Relaxed structures: Ia-3 Gd2O3(110) on Fm-3m Mg2Ge(110)

2 cells of Gd2O3(110) on 6 of Mg2Ge(110), with [001] along [1-1-1]; the film is strained by +2.5% and +2.5% in the plane and −1.6% along its normal. The learned potential PET-MAD placed the film on the substrate, for up to three pairs of terminations. DFT then relaxed up to 6 Å on each side of the interface, with the rest of the substrate held and the rest of the film rigid, and the same atoms of each slab alone.

The interface (80 Gd, 60 Ge, 120 Mg and 120 O atoms), relaxed in r2SCAN+rVV10:
380
Lattice="8.9696 6.3425 0 -8.9696 12.685 0 0 0 53.76" pbc="T T F"
Ge -2.241 3.172 7.288
Ge 2.244 3.172 7.288
Ge -6.726 9.514 7.288
Ge -2.241 9.514 7.288
Ge 2.244 9.514 7.288
Ge -2.241 15.857 7.288
Mg 0.001 1.714 7.38
Mg 0.001 4.628 7.383
Mg 4.486 4.628 7.383
Mg -4.484 8.056 7.38
Mg 0.001 8.056 7.38
Mg 4.486 8.056 7.38
Mg -4.484 10.97 7.383
Mg 0.001 10.97 7.383
Mg 4.486 10.97 7.383
Mg -4.484 14.399 7.38
Mg 0.001 14.399 7.38
Mg 0.001 17.313 7.383
Ge 0 0 9.503
Mg 2.243 1.612 9.535
Mg -2.241 4.731 9.534
Mg 2.244 4.731 9.534
Ge -4.485 6.343 9.503
Ge 0 6.343 9.503
Ge 4.485 6.343 9.503
Mg -2.242 7.954 9.535
Mg 2.243 7.954 9.535
Mg 6.728 7.954 9.535
Mg -6.726 11.074 9.534
Mg -2.241 11.074 9.534
Mg 2.244 11.074 9.534
Ge -4.485 12.685 9.503
Ge 0 12.685 9.503
Mg -2.242 14.297 9.535
Mg 2.243 14.297 9.535
Mg -2.241 17.416 9.534
Mg 0 1.586 11.801
Ge -2.242 3.171 11.801
Ge 2.242 3.171 11.801
Mg 0 4.757 11.801
Mg 4.485 4.757 11.801
Mg -4.485 7.928 11.801
Mg 0 7.928 11.801
Mg 4.485 7.928 11.801
Ge -6.727 9.514 11.801
Ge -2.242 9.514 11.801
Ge 2.242 9.514 11.801
Mg -4.485 11.099 11.801
Mg 0 11.099 11.801
Mg 4.485 11.099 11.801
Mg -4.485 14.271 11.801
Mg 0 14.271 11.801
Ge -2.242 15.856 11.801
Mg 0 17.442 11.801
Ge 0 0 14.043
Mg 2.242 1.586 14.043
Mg -2.242 4.757 14.043
Mg 2.242 4.757 14.043
Mg 6.727 4.757 14.043
Ge -4.485 6.343 14.043
Ge 0 6.343 14.043
Ge 4.485 6.343 14.043
Mg -2.242 7.928 14.043
Mg 2.242 7.928 14.043
Mg 6.727 7.928 14.043
Mg -6.727 11.099 14.043
Mg -2.242 11.099 14.043
Mg 2.242 11.099 14.043
Ge -4.485 12.685 14.043
Ge 0 12.685 14.043
Mg -2.242 14.271 14.043
Mg 2.242 14.271 14.043
Mg 0 1.586 16.286
Ge -2.242 3.171 16.286
Ge 2.242 3.171 16.286
Mg 0 4.757 16.286
Mg 4.485 4.757 16.286
Mg -4.485 7.928 16.286
Mg 0 7.928 16.286
Mg 4.485 7.928 16.286
Ge -6.727 9.514 16.286
Ge -2.242 9.514 16.286
Ge 2.242 9.514 16.286
Mg -4.485 11.099 16.286
Mg 0 11.099 16.286
Mg 4.485 11.099 16.286
Mg -4.485 14.271 16.286
Mg 0 14.271 16.286
Ge -2.242 15.856 16.286
Mg 0 17.442 16.286
Ge 0 0 18.528
Mg 2.242 1.586 18.528
Mg -2.242 4.757 18.528
Mg 2.242 4.757 18.528
Mg 6.727 4.757 18.528
Ge -4.485 6.343 18.528
Ge 0 6.343 18.528
Ge 4.485 6.343 18.528
Mg -2.242 7.928 18.528
Mg 2.242 7.928 18.528
Mg 6.727 7.928 18.528
Mg -6.727 11.099 18.528
Mg -2.242 11.099 18.528
Mg 2.242 11.099 18.528
Ge -4.485 12.685 18.528
Ge 0 12.685 18.528
Mg -2.242 14.271 18.528
Mg 2.242 14.271 18.528
Mg 0 1.586 20.771
Ge -2.242 3.171 20.771
Ge 2.242 3.171 20.771
Mg 0 4.757 20.771
Mg 4.485 4.757 20.771
Mg -4.485 7.928 20.771
Mg 0 7.928 20.771
Mg 4.485 7.928 20.771
Ge -6.727 9.514 20.771
Ge -2.242 9.514 20.771
Ge 2.242 9.514 20.771
Mg -4.485 11.099 20.771
Mg 0 11.099 20.771
Mg 4.485 11.099 20.771
Mg -4.485 14.271 20.771
Mg 0 14.271 20.771
Ge -2.242 15.856 20.771
Mg 0 17.442 20.771
Ge 0.006 0.02 22.948
Mg 2.275 1.639 23.019
Mg -2.268 4.757 23.033
Mg 6.708 4.796 22.989
Ge -4.456 6.333 23.033
Ge 4.44 6.361 23.007
Mg -2.173 7.937 23.009
Mg 6.708 7.932 23.043
Mg -6.725 11.099 22.955
Mg -2.236 11.106 23.031
Mg 2.322 11.099 23.046
Ge -4.515 12.692 22.987
Ge 0.027 12.655 22.971
Mg -2.313 14.232 22.994
Mg 2.28 14.257 23.008
Mg 2.17 4.747 23.068
Ge -0.017 6.347 23.073
Mg 2.169 7.928 23.101
Mg -0.113 14.334 25.094
Mg 0.027 17.361 25.077
Mg 0.158 1.593 25.169
Mg 4.53 4.694 25.197
Mg -4.291 7.98 25.218
Mg -4.66 11.088 25.192
Ge -2.308 15.799 25.223
Mg 4.378 7.942 25.27
Ge -2.166 9.523 25.25
Ge 6.653 9.538 25.313
Mg 0.225 11.089 25.256
Ge 2.242 15.815 25.255
Ge 2.191 3.277 25.446
Mg -0.177 4.758 25.384
Mg -4.611 14.244 25.394
Mg 4.43 11.139 25.483
Mg -0.032 7.936 25.563
Ge 2.266 9.466 25.777
Mg 2.209 5.917 26.469
Mg -2.237 11.709 26.524
Mg 2.272 13.513 26.522
Mg 6.777 7.456 26.789
Ge 0.015 18.82 27.172
Ge -0.075 12.954 27.324
Mg -2.202 17.38 27.334
Ge -4.478 12.564 27.424
Ge -4.423 6.576 27.535
Ge 4.594 6.144 27.565
Mg -2.142 4.899 27.732
Ge -0.035 6.352 27.718
Mg -2.208 14.306 27.689
Mg -6.741 11.067 27.756
Mg -2.523 8.338 27.922
Mg 1.287 1.968 28.244
Mg 3.248 8.186 28.513
Mg 1.36 11.234 28.457
O -0.099 1.542 29.64
O -2.295 4.275 29.614
O -7.182 10.41 29.639
O -2.276 14.047 29.632
O 2.443 2.775 29.738
O -0.005 10.588 29.688
Gd 2.262 5.201 29.825
O -2.387 9.127 29.798
Gd -2.211 11.498 29.789
O 1.973 7.484 29.87
Gd 4.467 11.234 29.865
Gd -4.503 14.191 29.894
Gd 2.184 14.508 29.856
Gd 6.681 8.32 29.961
O 4.32 9.02 29.999
O 2.376 12.06 30.016
Gd -0.072 8.432 30.084
Gd -0.16 18.227 30.099
O 6.707 6.181 30.391
O -4.246 12.153 30.616
O -5.393 8.909 31.418
Gd 0.93 2.276 31.456
O 3.617 5.82 31.516
O 0.91 4.629 31.552
Gd -1.428 5.006 31.602
O -3.633 5.92 31.575
Gd -5.948 11.184 31.606
Gd 0.866 11.602 31.57
O 0.885 14.06 31.577
Gd -1.447 14.522 31.645
O -3.699 15.4 31.59
Gd 3.057 8.085 31.735
O -1.036 7.257 31.77
Gd -3.221 8.16 31.795
O -1.345 12.122 31.781
O -7.813 12.61 31.781
O -0.978 16.745 31.772
O -1.332 2.656 31.87
Gd 5.753 4.946 31.914
O 1.126 9.338 31.929
O 4.384 9.223 33.225
O 2.211 2.587 33.336
Gd 2.403 4.942 33.337
O -4.68 12.35 33.309
Gd 2.381 14.441 33.321
O -2.141 9.437 33.408
O 2.226 12.078 33.353
O 6.865 6.264 33.504
Gd -0.031 17.834 33.55
Gd -0.05 8.305 33.572
O -6.897 10.388 33.615
Gd 4.492 11.546 33.609
Gd -4.514 14.671 33.599
O 2.084 7.219 33.685
Gd -2.507 11.732 33.738
O -2.24 4.616 33.758
O -4.412 7.534 33.83
Gd 6.53 8.551 33.794
O -2.27 14.089 33.768
O 4.54 4.334 33.896
O -1.165 7.225 35.242
Gd 3.171 8.559 35.188
Gd -5.798 11.731 35.188
O -1.165 16.739 35.242
O 1.25 4.561 35.252
O 1.25 14.075 35.252
Gd 1.352 2.184 35.415
Gd 5.864 5.378 35.412
Gd -3.105 8.549 35.412
O 0.929 9.412 35.359
Gd 1.352 11.698 35.415
O -8.041 12.584 35.359
O -0.944 2.553 35.47
O -0.944 12.067 35.47
Gd -1.005 4.939 35.639
O 5.27 7.655 35.583
O -3.7 10.826 35.583
O 3.566 10.816 35.576
O -5.404 13.987 35.576
Gd -1.005 14.452 35.639
O 4.419 4.5 36.964
O 2.412 7.479 37.046
O -4.55 7.672 36.964
Gd 0.098 8.094 37.048
O -6.558 10.651 37.046
Gd 0.098 17.608 37.048
O -2.605 4.338 37.185
O -2.605 13.851 37.185
Gd 2.201 5.162 37.276
Gd 6.686 8.331 37.276
Gd -2.284 11.502 37.276
Gd 2.201 14.675 37.276
O 7.007 5.986 37.369
O -1.963 9.157 37.369
O 1.99 2.845 37.506
Gd 4.305 11.745 37.505
O 1.99 12.359 37.506
Gd -4.665 14.917 37.505
O -0.015 5.823 37.588
O -0.015 15.337 37.588
Gd 5.406 5.382 38.914
Gd -3.564 8.553 38.914
O -0.867 2.671 38.97
O 0.837 9.022 38.978
O -8.132 12.193 38.978
O -0.867 12.185 38.97
Gd -1.459 4.944 39.141
O 5.345 7.773 39.084
Gd 3.051 8.137 39.138
O -3.625 10.944 39.084
Gd -5.919 11.308 39.138
Gd -1.459 14.458 39.141
O 3.474 10.426 39.194
O -5.496 13.597 39.194
O 3.152 5.762 39.302
O -3.401 6.269 39.31
O -5.817 8.933 39.302
O -3.401 15.782 39.31
Gd 1.235 1.764 39.365
Gd 1.235 11.278 39.365
O -0.148 6.019 40.69
O -0.148 15.533 40.69
O 6.671 5.741 40.776
Gd 6.861 8.118 40.776
O -2.299 8.913 40.776
Gd -2.109 11.29 40.776
O 2.336 3.074 40.908
O 2.336 12.588 40.908
Gd -0.042 8.335 41.003
Gd 4.446 11.503 41.004
Gd -4.524 14.674 41.004
Gd -0.042 17.848 41.003
O -2.416 4.076 41.1
O -2.416 13.59 41.1
Gd 2.025 5.377 41.229
O 2.215 7.754 41.229
O -6.754 10.926 41.229
Gd 2.025 14.89 41.229
O 0.067 1.133 41.317
O 0.066 10.647 41.317
Gd -1.297 5.396 42.588
O 5.686 7.747 42.644
O 3.317 10.376 42.631
O -3.284 10.918 42.644
O -5.653 13.547 42.631
Gd -1.297 14.909 42.588
Gd 1.375 2.232 42.802
Gd 5.827 5.348 42.791
O -3.568 6.27 42.757
Gd -3.142 8.52 42.791
Gd 1.375 11.745 42.802
O -3.568 15.784 42.757
O 3.564 5.72 42.862
O -5.406 8.891 42.862
O 0.799 4.475 42.963
O -0.9 7.644 43
Gd 3.488 8.088 42.993
Gd -5.482 11.259 42.993
O 0.799 13.989 42.963
O -0.9 17.158 43
O -0.128 1.371 44.337
O -2.15 4.263 44.325
O -0.129 10.885 44.337
O -2.15 13.777 44.325
Gd 4.522 11.267 44.431
Gd -4.447 14.438 44.431
O 1.867 7.458 44.559
O -7.103 10.629 44.559
O 2.51 2.796 44.721
Gd 6.64 8.334 44.7
Gd -2.329 11.505 44.7
O 2.509 12.31 44.721
Gd 2.219 5.087 44.754
Gd 2.219 14.601 44.754
O 6.471 6.021 44.859
O -2.498 9.192 44.859
Gd -0.185 8.546 44.976
O 4.403 8.997 45.025
O -4.567 12.169 45.025
Gd -0.185 18.059 44.976
Gd 0.745 2.212 46.149
O 0.678 4.505 46.142
Gd 0.745 11.726 46.149
O 0.678 14.019 46.142
O -3.634 5.9 46.214
O -3.634 15.414 46.214
Gd -1.439 4.927 46.281
O 3.731 5.955 46.311
Gd 2.944 8.08 46.287
O -5.239 9.126 46.311
Gd -6.026 11.251 46.287
Gd -1.439 14.441 46.281
O -1.182 7.227 46.401
O -1.182 16.741 46.401
Gd 5.685 4.788 46.451
Gd -3.285 7.959 46.451
O 1.33 9.553 46.487
O -7.639 12.724 46.487
O -1.401 2.674 46.577
O -1.4 12.187 46.577

The strained slab of Ia-3 Gd2O3(110) alone (80 Gd and 120 O atoms), relaxed in r2SCAN+rVV10:
200
Lattice="8.9696 6.3425 0 -8.9696 12.685 0 0 0 30.24" pbc="T T F"
O -0.142 1.328 6.571
O -2.172 4.357 6.642
O -0.142 10.842 6.571
O -2.172 13.871 6.642
O 1.565 7.303 6.842
O -7.405 10.474 6.842
Gd 4.636 11.209 6.778
Gd -4.334 14.38 6.778
O 2.708 2.956 6.919
O 2.708 12.47 6.919
Gd 2.201 5.196 6.97
Gd 6.761 8.378 6.953
Gd -2.209 11.55 6.953
Gd 2.202 14.71 6.97
Gd -0.207 8.688 7.112
Gd -0.207 18.202 7.112
O 6.517 6.142 7.165
O 4.462 9.134 7.222
O -2.453 9.313 7.165
O -4.508 12.306 7.222
Gd 1 2.225 8.282
Gd 1 11.739 8.282
O -3.645 5.875 8.546
O 3.576 5.869 8.467
O -5.394 9.04 8.467
O -3.645 15.389 8.546
O 0.878 4.614 8.56
Gd -1.438 5.017 8.65
Gd 2.967 8.132 8.56
Gd -6.003 11.304 8.56
O 0.878 14.128 8.56
Gd -1.437 14.531 8.65
O -1.289 2.632 8.846
O -1.062 7.286 8.765
O 1.056 9.458 8.794
O -1.288 12.146 8.846
O -7.914 12.629 8.794
O -1.062 16.8 8.765
Gd 5.739 4.994 8.874
Gd -3.231 8.165 8.873
O 4.296 9.196 10.212
O -4.674 12.368 10.212
O 2.175 2.585 10.284
Gd 2.368 4.956 10.335
O 2.175 12.098 10.285
Gd 2.368 14.47 10.335
O 6.812 6.28 10.449
O -2.157 9.452 10.449
Gd -0.06 8.347 10.537
Gd 4.414 11.512 10.549
Gd -4.555 14.683 10.549
Gd -0.06 17.86 10.537
O 2.032 7.258 10.601
O -6.937 10.429 10.601
O 4.504 4.348 10.841
O -2.304 4.597 10.753
O -4.466 7.519 10.841
Gd 6.479 8.567 10.75
Gd -2.491 11.738 10.75
O -2.303 14.111 10.753
O 1.219 4.573 12.218
O -1.196 7.237 12.209
Gd 3.141 8.572 12.155
Gd -5.829 11.743 12.155
O 1.219 14.087 12.218
O -1.196 16.751 12.209
O 0.898 9.425 12.325
O -8.071 12.596 12.325
Gd 1.321 2.196 12.381
O -0.974 2.565 12.436
Gd 5.834 5.39 12.378
Gd -3.136 8.562 12.378
Gd 1.321 11.71 12.381
O -0.974 12.079 12.436
O 5.239 7.667 12.549
O -3.731 10.838 12.549
O 3.535 10.828 12.542
O -5.435 13.999 12.542
Gd -1.036 4.951 12.605
Gd -1.036 14.464 12.605
O 4.389 4.512 13.931
O -4.581 7.684 13.931
O 2.381 7.491 14.013
Gd 0.067 8.106 14.015
O -6.588 10.663 14.013
Gd 0.067 17.62 14.015
O -2.636 4.35 14.152
Gd 2.17 5.174 14.242
Gd 6.655 8.343 14.243
Gd -2.315 11.514 14.243
O -2.636 13.863 14.152
Gd 2.17 14.688 14.242
O 6.976 5.998 14.336
O -1.993 9.169 14.336
O 1.959 2.857 14.472
Gd 4.274 11.758 14.471
O 1.96 12.371 14.472
Gd -4.695 14.929 14.471
O -0.046 5.835 14.555
O -0.046 15.349 14.555
O -0.897 2.683 15.936
Gd 5.376 5.394 15.88
Gd -3.594 8.565 15.88
O 0.807 9.034 15.945
O -8.163 12.205 15.945
O -0.897 12.197 15.936
Gd -1.49 4.956 16.108
O 5.314 7.785 16.05
Gd 3.02 8.149 16.105
O -3.656 10.956 16.05
Gd -5.949 11.321 16.105
Gd -1.49 14.47 16.108
O 3.443 10.438 16.161
O -5.526 13.609 16.161
Gd 1.204 1.776 16.331
O 3.122 5.774 16.268
O -3.432 6.281 16.277
O -5.848 8.945 16.268
Gd 1.204 11.29 16.331
O -3.432 15.795 16.277
O 6.641 5.753 17.743
O -0.179 6.032 17.656
Gd 6.83 8.13 17.743
O -2.329 8.925 17.743
Gd -2.139 11.302 17.743
O -0.179 15.545 17.656
O 2.306 3.086 17.875
O 2.306 12.6 17.875
Gd -0.072 8.347 17.97
Gd 4.415 11.515 17.97
Gd -4.555 14.686 17.97
Gd -0.072 17.86 17.97
O -2.447 4.088 18.067
O -2.447 13.602 18.067
Gd 1.995 5.389 18.196
O 2.185 7.766 18.196
O -6.785 10.938 18.196
Gd 1.995 14.902 18.196
O 0.036 1.145 18.284
O 0.036 10.659 18.284
Gd -1.328 5.408 19.554
O 5.655 7.759 19.611
O 3.286 10.388 19.597
O -3.315 10.93 19.611
O -5.684 13.559 19.597
Gd -1.328 14.922 19.554
O -3.598 6.282 19.723
O -3.598 15.796 19.723
Gd 1.344 2.244 19.768
Gd 5.797 5.361 19.757
O 3.534 5.732 19.828
Gd -3.173 8.532 19.757
O -5.436 8.903 19.828
Gd 1.344 11.757 19.768
O 0.769 4.487 19.93
O 0.769 14.001 19.93
O -0.931 7.656 19.966
Gd 3.457 8.1 19.96
Gd -5.513 11.271 19.96
O -0.931 17.17 19.966
O -0.159 1.383 21.304
O -2.181 4.275 21.292
O -0.159 10.897 21.304
O -2.181 13.789 21.292
Gd 4.492 11.279 21.398
Gd -4.478 14.45 21.398
O 1.836 7.47 21.526
O -7.133 10.641 21.526
O 2.479 2.808 21.688
Gd 2.189 5.099 21.721
Gd 6.61 8.346 21.667
Gd -2.36 11.517 21.667
O 2.479 12.322 21.688
Gd 2.189 14.613 21.721
O 6.441 6.033 21.825
O -2.529 9.204 21.825
Gd -0.216 8.558 21.943
Gd -0.216 18.072 21.943
O 4.372 9.009 21.991
O -4.598 12.181 21.991
Gd 0.715 2.224 23.115
O 0.647 4.517 23.109
Gd 0.715 11.738 23.115
O 0.647 14.031 23.109
Gd -1.469 4.939 23.248
O -3.664 5.912 23.181
Gd -1.469 14.453 23.248
O -3.664 15.426 23.181
O 3.7 5.967 23.277
Gd 2.913 8.092 23.254
O -5.27 9.138 23.277
Gd -6.056 11.264 23.254
Gd 5.654 4.8 23.418
O -1.213 7.239 23.367
Gd -3.315 7.971 23.418
O -1.213 16.753 23.367
O -1.431 2.686 23.543
O 1.3 9.565 23.453
O -1.431 12.199 23.543
O -7.67 12.736 23.453
